Relaxed structures: Ba0.5Ca0.5Hf0.25Sn0.75O3/BaGeO3 on KNbO3(001)

Each layer is strained to the substrate's lattice, and an alloy is one ordered cell. In a superlattice, the layers' middles were held while the interfaces relaxed.

Bulk BaGeO3, strained in its (001) plane, started from a⁻a⁻c⁺ tilts (BaGeO3), relaxed in r2SCAN:
{"group": "P4/mbm", "cell": {"a": 5.652, "c": 3.855}, "sites": [["Ba", "2b", 0, 0, 0.5], ["Ge", "2d", 0, 0.5, 0], ["O", "2c", 0, 0.5, 0.5], ["O", "4g", 0.2499, 0.2501, 0]]}

A superlattice of the two layers (18 Ba, 6 Ca, 13 Ge, 3 Hf, 72 O and 8 Sn atoms), relaxed in r2SCAN:
120
Lattice="5.652 0 0 0 5.652 0 -0.0111 0.0409 47.9277" pbc="T T T"
O 1.469 1.47 0.001
Hf 5.639 0 0.098
Ge 2.824 2.808 0.14
O 1.448 4.16 0.092
O 4.194 1.508 0.172
O 4.202 4.145 0.254
Ca 0.092 2.725 2.037
O 2.539 2.74 2.049
O 0.122 0.242 2.119
Ba 2.84 5.618 2.07
O 4.543 3.946 3.785
O 4.032 1.2 4.106
Sn 2.851 2.838 4.128
O 1.631 4.444 4.175
Sn 5.648 5.643 4.155
O 1.158 1.685 4.446
Ba 2.769 0.09 6.194
Ca 5.596 2.933 6.153
O 3.211 2.978 6.188
O 5.484 5.351 6.194
O 1.159 1.694 7.898
O 1.618 4.45 8.227
Hf 5.648 0.015 8.262
O 4.026 1.232 8.296
Sn 2.822 2.841 8.262
O 4.485 3.988 8.626
O 0.17 0.328 10.335
Ca 0.052 2.74 10.349
O 2.433 2.701 10.337
Ba 2.873 5.591 10.337
O 4.494 3.999 12.02
O 4.039 1.243 12.344
Sn 5.646 0.022 12.393
Sn 2.82 2.848 12.393
O 1.601 4.454 12.441
O 1.146 1.697 12.766
Ba 2.767 0.105 14.448
O 3.207 2.995 14.448
Ca 5.588 2.956 14.436
O 5.47 5.368 14.45
O 1.152 1.703 16.161
Hf 5.637 0.028 16.53
Sn 2.812 2.854 16.528
O 1.607 4.462 16.482
O 4.012 1.241 16.568
O 4.475 4 16.899
O 0.162 0.337 18.608
O 2.415 2.731 18.609
Ca 0.034 2.758 18.647
Ba 2.85 5.597 18.603
O 4.464 4.034 20.313
O 4.001 1.243 20.581
Sn 5.623 0.057 20.671
Sn 2.81 2.858 20.665
O 1.563 4.458 20.746
O 1.121 1.729 21.032
Ba 2.71 0.095 22.737
O 3.205 2.927 22.729
Ca 0.061 3.017 22.816
O 5.464 5.441 22.753
O 1.155 1.295 24.512
O 1.561 4.003 24.532
Ge 5.438 0.166 24.614
O 4.111 1.483 24.648
Ge 3.037 3.006 24.612
O 4.368 4.297 24.723
Ba 2.673 0.048 26.567
O 5.561 0.068 26.568
Ba 0.135 2.865 26.572
O 2.916 2.866 26.569
O 4.346 1.398 28.527
O 1.594 1.659 28.517
Ge 2.99 2.752 28.515
O 4.112 4.232 28.518
O 1.222 4.491 28.511
Ge 5.475 5.579 28.516
Ba 2.759 0.035 30.481
O 5.592 0.065 30.475
Ba 0.05 2.861 30.48
O 2.87 2.895 30.474
Ge 5.641 0.041 32.415
O 1.293 1.345 32.415
O 4.119 1.563 32.415
Ge 2.815 2.867 32.415
O 1.511 4.171 32.415
O 4.337 4.389 32.415
Ba 2.815 0.041 34.354
O 5.641 0.041 34.354
O 2.815 2.867 34.354
Ba 5.641 2.867 34.354
Ge 5.641 0.041 36.293
O 4.337 1.345 36.293
O 1.511 1.563 36.293
Ge 2.815 2.867 36.293
O 4.119 4.171 36.293
O 1.293 4.389 36.293
Ba 2.815 0.041 38.232
O 5.641 0.041 38.232
O 2.815 2.867 38.232
Ba 5.641 2.867 38.232
Ge 5.505 0.147 40.171
O 1.237 1.27 40.197
O 4.125 1.52 40.152
Ge 2.946 2.973 40.189
O 1.561 4.101 40.193
O 4.335 4.35 40.16
Ba 2.699 0.047 42.114
O 5.524 0.049 42.121
Ba 0.101 2.866 42.116
O 2.925 2.863 42.11
Ge 5.473 5.574 44.035
O 4.326 1.411 44.067
O 1.575 1.654 44.074
Ge 2.977 2.758 44.086
O 4.119 4.232 44.052
O 1.236 4.476 44.052
O 5.534 0.043 45.937
Ba 0.06 2.859 45.994
O 2.918 2.913 46.012
Ba 2.748 5.68 45.984
